Relaxed structures: amorphous W80Mo20

A learned potential made each cell by melting and quenching, and DFT then relaxed it at 0 K.

A cell of the glass, with its volume free (20 Mo and 80 W atoms), relaxed in r2SCAN:
100
Lattice="11.8022 0 0 0 11.8022 0 0 0 11.8022" pbc="T T T"
W 10.936 0.896 0.014
W 7.768 3.822 0.293
Mo 9.445 7.893 0.387
W 8.264 1.132 0.632
W 5.561 2.284 0.808
W 2.66 6.186 0.821
Mo 5.257 9.822 0.911
Mo 10.043 5.362 1.036
W 11.078 9.701 0.998
W 3.135 3.594 1.13
Mo 2.228 8.895 1.186
W 1.338 11.327 1.384
W 8.188 10.279 1.539
W 3.476 0.948 1.806
W 0.873 2.107 1.838
W 5.563 5.18 1.79
W 6.917 7.813 1.761
W 9.911 2.907 2.008
W 0.023 7.207 2.04
W 6.06 0.068 2.321
W 0.928 4.696 2.423
W 4.419 7.773 2.522
Mo 10.821 0.21 2.562
W 7.143 2.665 2.762
W 8.015 5.2 2.776
W 9.084 7.604 3.134
Mo 3.656 10.439 3.349
W 0.659 9.694 3.479
W 8.446 0.535 3.593
W 3.694 5.262 3.579
W 2.738 2.66 3.813
W 10.458 5.04 3.752
W 2.06 7.47 3.761
Mo 9.712 9.982 3.866
W 6.758 9.749 3.983
W 1.539 0.36 4.105
W 11.369 2.563 4.237
W 6.357 6.834 4.322
W 6.056 4.122 4.587
W 11.154 7.246 4.753
W 6.068 1.126 4.95
W 1.572 4.809 5.019
Mo 8.688 3.245 5.142
W 4.213 8.246 5.098
Mo 10.699 0.18 5.319
W 8.617 6.05 5.594
W 8.604 8.777 5.891
W 2.409 9.902 5.903
W 3.446 0.617 5.984
W 11.58 9.397 5.997
W 4.061 3.168 6.122
W 8.063 11.581 6.216
W 1.086 2.307 6.276
W 11.249 4.76 6.38
Mo 5.196 10.474 6.401
W 4.075 5.935 6.452
W 1.473 7.072 6.582
W 6.31 7.968 6.839
W 6.581 5.113 6.932
W 10.161 1.968 7.123
Mo 7.137 2.438 7.113
W 0.865 11.589 7.198
W 10.406 7.355 7.446
Mo 2.103 4.467 7.636
Mo 3.693 8.43 7.78
W 9.263 4.471 7.857
Mo 10.194 10.579 7.954
W 5.47 0.699 8.076
W 2.598 1.886 8.374
Mo 1.034 8.816 8.443
W 8.076 7.112 8.537
W 7.675 10.065 8.465
W 4.698 3.942 8.605
W 3.026 11.096 8.604
W 8.514 0.771 9.024
W 0.011 3.412 8.975
W 0.322 6.005 8.955
Mo 5.531 6.796 9.171
W 11.533 0.857 9.271
W 2.969 6.385 9.333
W 7.288 4.602 9.442
W 5.225 9.852 9.474
Mo 10.358 8.537 9.868
Mo 6.699 2.223 10.093
W 9.865 5.704 10.212
Mo 2.395 4.082 10.332
W 4.164 1.786 10.478
W 9.68 2.957 10.466
Mo 2.974 8.71 10.476
W 0.693 10.447 10.526
W 7.296 8.846 10.85
W 9.364 10.773 10.861
W 6.556 11.548 10.975
W 1.684 1.544 11.07
W 5.033 4.62 11.067
W 0.586 7.421 11.199
W 3.427 11.139 11.418
W 7.413 6.267 11.498
W 0.193 4.072 11.708
W 4.89 7.4 11.677

A cell of the glass, with its volume free (20 Mo and 80 W atoms), relaxed in r2SCAN:
100
Lattice="11.7779 0 0 0 11.7779 0 0 0 11.7779" pbc="T T T"
W 0.987 7.669 0.178
W 11.095 4.829 0.406
W 8.398 9.702 0.581
W 3.805 6.337 0.68
W 7.457 0.651 1.093
W 10.374 2.076 1.085
W 1.081 2.755 1.138
W 5.917 8.006 1.241
W 3.166 1.134 1.308
W 3.811 3.758 1.257
W 8.654 5.008 1.266
W 2.14 10.34 1.315
W 5.142 10.966 1.353
Mo 1.556 5.206 1.97
W 8.34 7.463 2.094
W 9.673 11.619 2.196
W 11.191 9.2 2.39
W 0.605 0.223 2.454
W 6.289 5.08 2.549
W 5.76 1.786 2.674
W 10.863 6.622 2.734
W 1.751 7.798 2.726
W 8.374 2.77 2.834
W 4.104 9.084 3.115
W 7.878 9.936 3.089
W 10.827 4.128 3.245
W 4.059 6.158 3.31
Mo 3.414 0.33 3.711
Mo 1.787 2.716 3.696
W 10.794 1.638 4.007
W 4.306 3.4 4.058
W 6.446 7.81 4.139
W 8.38 5.493 4.214
W 1.558 10.029 4.236
W 5.697 10.751 4.276
W 8.021 0.696 4.408
W 1.064 5.75 4.407
W 9.366 8.22 4.537
W 10.547 10.674 4.566
Mo 6.856 3.356 4.892
W 3.104 7.519 5.266
W 1.055 0.668 5.398
W 0.193 8.146 5.452
W 5.31 1.245 5.578
Mo 5.687 5.727 5.598
W 9.485 3.061 5.656
W 0.451 3.522 5.843
W 2.979 4.761 5.807
W 10.385 5.931 5.763
W 7.698 10.202 5.92
Mo 3.416 10.688 6.039
Mo 2.986 2.09 6.423
Mo 7.824 7.236 6.399
Mo 5.247 8.642 6.369
W 9.903 0.422 6.551
W 0.437 10.525 7.015
W 7.331 1.636 7.146
W 5.096 3.777 7.152
W 8.078 4.508 7.161
W 1.065 6.157 7.24
W 9.748 9.314 7.162
W 2.253 8.677 7.42
W 5.488 11.251 7.654
Mo 3.966 6.399 7.811
W 0.339 1.751 7.936
W 10.799 4.268 7.897
W 2.43 0.074 8.293
Mo 2.032 4.041 8.518
W 9.491 6.834 8.502
W 7.071 8.658 8.455
Mo 8.223 11.193 8.537
W 6.61 5.92 8.633
W 9.278 2.119 8.73
W 4.564 1.758 8.776
W 11.67 8.474 8.935
Mo 4.248 9.358 8.893
W 11.017 11.376 9.143
W 6.758 3.316 9.343
W 11.727 5.868 9.766
W 2.475 7.046 9.792
W 4.271 4.491 9.986
Mo 9.251 9.291 9.98
Mo 6.754 0.737 10.055
W 9.03 4.864 10.058
W 1.746 9.92 10.057
W 11.349 2.898 10.27
W 5.22 7.282 10.27
Mo 2.569 2.269 10.547
W 6.32 9.929 10.646
W 3.954 11.505 10.732
Mo 9.474 0.351 11.02
Mo 7.732 7.228 10.973
Mo 0.954 0.491 11.232
W 1.826 4.791 11.211
W 8.28 2.829 11.487
W 5.376 2.184 11.638
W 6.297 4.957 11.569
W 10.171 7.363 11.69
W 3.719 8.873 11.723
Mo 11.24 10.073 11.704

A cell of the glass, with its volume free (20 Mo and 80 W atoms), relaxed in r2SCAN:
100
Lattice="11.7959 0 0 0 11.7959 0 0 0 11.7959" pbc="T T T"
Mo 11.287 2.516 0.102
W 9.689 8.416 0.242
Mo 5.249 2.444 0.271
W 2.292 2.967 0.347
W 4.995 6.829 0.301
Mo 10.921 11.425 0.624
W 7.027 9.192 0.683
W 9.906 4.706 0.789
W 0.092 6.813 0.758
W 8.082 2.849 1.169
W 6.675 0.282 1.28
W 3.662 0.704 1.27
W 2.592 5.56 1.303
W 7.807 6.378 1.297
W 4.732 10.111 1.395
Mo 5.557 4.829 1.757
W 2.614 8.292 1.914
W 8.968 10.664 1.932
Mo 0.99 1.538 2.041
W 1.747 10.762 1.988
W 0.542 4.321 2.294
Mo 11.232 9.042 2.427
W 5.827 7.867 2.626
W 5.86 2.552 2.84
Mo 10.404 2.685 2.807
W 10.123 6.282 2.841
W 3.254 3.03 2.901
Mo 8.494 8.422 3.175
Mo 11.223 0.127 3.366
W 8.226 1.015 3.38
Mo 4.083 6.279 3.383
W 0.95 6.955 3.469
W 8.376 4.087 3.579
W 6.797 10.287 3.684
W 3.798 10.105 3.876
W 2.322 0.505 4.273
W 5.193 0.546 4.307
Mo 2.22 4.977 4.434
W 0.875 9.618 4.459
W 0.81 2.577 4.728
W 6.038 4.975 4.66
W 9.756 10.541 4.796
W 8.321 6.471 4.879
W 10.623 7.86 4.993
W 3.049 7.922 5.077
W 11.155 4.901 5.154
W 6.934 2.484 5.293
W 5.76 7.883 5.262
W 9.781 1.832 5.372
W 3.961 2.881 5.423
W 7.521 0.016 5.868
W 0.152 0.096 5.983
W 5.223 10.303 6.212
W 8.192 9.134 6.268
W 8.791 4.292 6.361
Mo 3.989 5.655 6.384
W 2.33 10.132 6.497
W 0.913 7.045 6.658
W 1.521 4.125 6.833
W 2.46 1.313 7.005
W 6.041 3.973 7.201
Mo 6.862 6.543 7.183
W 11.259 9.353 7.178
W 5.276 1.199 7.326
W 9.776 6.845 7.331
Mo 11.224 2.378 7.421
W 9.778 11.507 7.545
W 3.888 7.94 7.72
W 8.203 2.02 7.851
W 3.646 3.546 8.254
Mo 11.202 4.998 8.349
W 6.344 8.909 8.262
W 3.97 10.857 8.506
W 7.13 11.412 8.476
Mo 1.012 11.772 8.583
W 7.955 4.867 8.817
W 2.159 5.857 8.771
Mo 1.833 8.996 8.934
W 9.028 8.796 8.971
W 5.175 5.974 9.207
W 1.125 2.889 9.426
W 5.88 2.789 9.517
W 11.632 7.545 9.597
Mo 10.396 1.003 9.802
W 11.06 10.304 9.857
W 3.415 1.408 9.986
W 9.792 3.478 10.082
W 7.189 7.47 10.424
W 4.827 8.83 10.426
W 9.596 6.233 10.459
W 7.802 1.511 10.715
W 5.536 11.625 10.705
W 3.783 4.517 10.806
W 8.468 10.688 10.815
W 2.494 7.291 10.925
Mo 0.603 4.928 10.975
Mo 2.942 10.501 11.055
W 1.189 0.511 11.235
W 6.967 4.624 11.228
W 0.737 9.294 11.736

A cell of the glass, with its volume free (20 Mo and 80 W atoms), relaxed in r2SCAN:
100
Lattice="11.7917 0 0 0 11.7917 0 0 0 11.7917" pbc="T T T"
W 3.099 11.065 0.031
W 5.028 6.92 0.106
W 9.664 3.516 0.425
W 7.497 5.504 0.441
Mo 4.593 2.313 0.498
W 2.773 8.415 0.748
Mo 10.202 10.219 0.731
W 8.76 0.79 0.896
Mo 5.419 9.464 0.989
W 11.657 1.588 1.217
W 0.144 7.932 1.419
Mo 5.673 0.217 1.571
Mo 7.093 3.011 1.573
W 0.938 10.539 1.611
W 5.016 4.861 1.814
W 2.346 5.922 1.765
W 9.366 7.535 1.83
Mo 2.352 3.392 2.131
W 11.545 5.185 2.131
W 8.044 9.994 2.133
W 2.889 0.919 2.331
W 6.74 7.321 2.349
W 3.484 10.182 2.73
Mo 8.889 5.112 2.831
W 9.59 2.48 2.87
W 4.222 7.585 2.876
W 10.263 11.694 3.049
W 5.115 2.596 3.276
W 7.419 0.771 3.444
W 10.808 9.244 3.562
Mo 5.993 9.83 3.743
Mo 0.327 1.796 3.766
W 1.666 7.521 3.766
W 1.444 10.945 4.136
W 6.448 5.278 4.211
W 10.911 6.743 4.226
W 1.32 4.71 4.435
Mo 3.802 5.09 4.385
W 8.221 7.815 4.427
W 4.485 0.137 4.675
W 2.833 2.285 4.677
W 10.652 3.947 4.743
W 8.537 10.493 4.751
W 7.85 3.187 4.914
W 5.237 7.386 5.221
W 3.502 9.364 5.401
W 9.538 1.342 5.485
W 11.126 11.069 5.681
Mo 8.975 5.575 5.845
W 5.266 3.178 5.9
Mo 0.699 8.745 5.931
W 6.608 0.713 6.133
W 0.545 2.294 6.243
W 6.657 9.616 6.326
W 9.809 8.351 6.429
W 2.591 6.816 6.551
W 1.837 11.524 6.613
Mo 2.57 3.958 6.831
W 11.724 5.504 6.777
W 7.182 7.02 6.946
W 8.968 10.933 7.241
W 3.571 1.565 7.3
W 9.965 3.518 7.435
W 7.224 4.42 7.513
W 4.697 5.439 7.526
W 4.424 10.978 7.601
W 4.904 8.28 7.81
W 11.002 0.766 8.046
W 8.307 1.671 8.124
W 2.399 9.205 8.125
W 11.472 9.951 8.305
Mo 5.897 2.405 8.571
W 0.339 7.379 8.591
W 9.297 6.517 8.714
W 8.048 8.926 8.836
W 6.753 11.317 8.766
Mo 0.927 2.454 8.912
W 1.822 5.152 9.001
W 2.114 11.713 9.249
Mo 3.403 2.952 9.508
W 11.019 4.657 9.56
W 6.364 6.625 9.554
W 3.244 7.214 9.705
W 8.27 4.095 9.932
W 9.282 11.313 9.866
W 4.696 0.539 10.182
Mo 10.233 2.045 10.241
Mo 5.06 9.206 10.235
W 5.717 4.285 10.582
W 10.26 8.534 10.575
W 1.225 9.26 10.597
W 7.231 1.65 10.805
Mo 11.771 11.606 10.813
Mo 0.925 6.54 11.162
W 7.269 10.659 11.347
W 3.245 4.653 11.414
W 7.704 8.037 11.454
W 2.058 1.678 11.552
W 10.113 6.071 11.561
W 0.643 3.918 11.698

A cell of the glass, with its volume free (20 Mo and 80 W atoms), relaxed in r2SCAN:
100
Lattice="11.8 0 0 0 11.8 0 0 0 11.8" pbc="T T T"
Mo 10.115 6.692 0.037
W 4.725 0.027 0.082
W 11.399 1.319 0.091
W 10.797 3.947 0.163
W 9.346 11.081 0.726
Mo 1.643 3.383 0.754
W 1.232 8.397 0.825
W 8.272 8.606 0.792
W 2.041 0.43 0.871
W 2.993 5.717 0.99
W 5.38 7.698 1.242
W 3.563 9.589 1.216
W 4.105 2.762 1.291
W 7.456 6.11 1.284
W 6.944 3.429 1.58
W 6.86 0.87 1.702
W 6.357 10.126 1.721
W 0.362 5.978 1.79
Mo 9.534 1.839 2.228
W 10.939 9.383 2.192
W 9.419 4.6 2.299
W 11.639 0.129 2.533
Mo 4.99 5.194 2.501
W 4.178 0.146 2.551
W 9.616 7.217 2.673
W 11.697 3.235 2.822
W 1.915 10.344 3.257
W 8.957 10.945 3.267
W 1.974 1.696 3.431
W 2.365 4.459 3.422
Mo 3.164 7.388 3.371
W 5.109 2.513 3.785
W 6.225 7.271 3.884
W 0.66 8.062 3.87
Mo 4.687 9.4 3.885
Mo 7.13 4.712 3.962
W 11.379 5.757 4.238
W 6.336 11.455 4.169
W 7.781 1.911 4.253
W 10.662 1.27 4.817
W 3.68 0.125 5.038
W 9.681 3.671 5.001
W 4.573 5.232 5.006
W 9.885 8.49 5.017
W 11.523 10.458 5.218
Mo 8.644 6.161 5.263
Mo 0.902 3.601 5.402
W 2.09 6.355 5.662
W 8.543 11.242 5.712
Mo 3.577 2.745 5.802
W 7.344 8.759 5.847
W 2.462 9.453 5.897
W 1.236 0.682 6.113
W 4.504 7.792 6.294
W 5.967 1.11 6.476
W 6.471 3.636 6.455
W 5.332 10.404 6.547
W 10.921 5.534 6.734
W 0.11 7.92 6.695
W 8.707 1.919 6.868
W 6.577 6.337 6.966
W 11.286 2.892 7.388
W 10.674 0.224 7.469
W 3.897 5.036 7.497
Mo 9.928 9.569 7.596
W 3.178 0.203 7.76
W 2.132 2.761 7.893
W 8.58 4.511 7.904
Mo 9.125 7.229 7.854
Mo 1.217 5.233 8.133
W 0.908 10.215 8.102
Mo 7.794 11.252 8.149
W 2.279 7.452 8.338
W 4.711 2.494 8.408
Mo 6.696 8.927 8.461
W 3.814 9.411 8.531
W 7.325 2.025 9.065
W 4.978 6.921 9.109
W 6.195 4.562 9.175
W 0.775 0.721 9.318
W 5.259 11.664 9.263
W 9.984 2.469 9.512
W 10.497 5.295 9.459
W 11.593 8.118 9.645
Mo 9.855 11.594 9.91
W 0.71 3.328 10.036
Mo 7.669 6.767 10.071
W 9.07 9.113 10.14
W 3.347 4.446 10.152
W 3.068 1.651 10.439
Mo 2.575 10.531 10.526
W 1.03 5.94 10.949
Mo 3.187 7.632 10.884
W 5.466 9.191 10.854
W 7.224 11.296 10.904
W 5.729 2.441 11.049
W 8.28 4.361 10.969
W 11.759 10.293 11.226
W 8.573 1.804 11.601
Mo 5.432 5.193 11.632
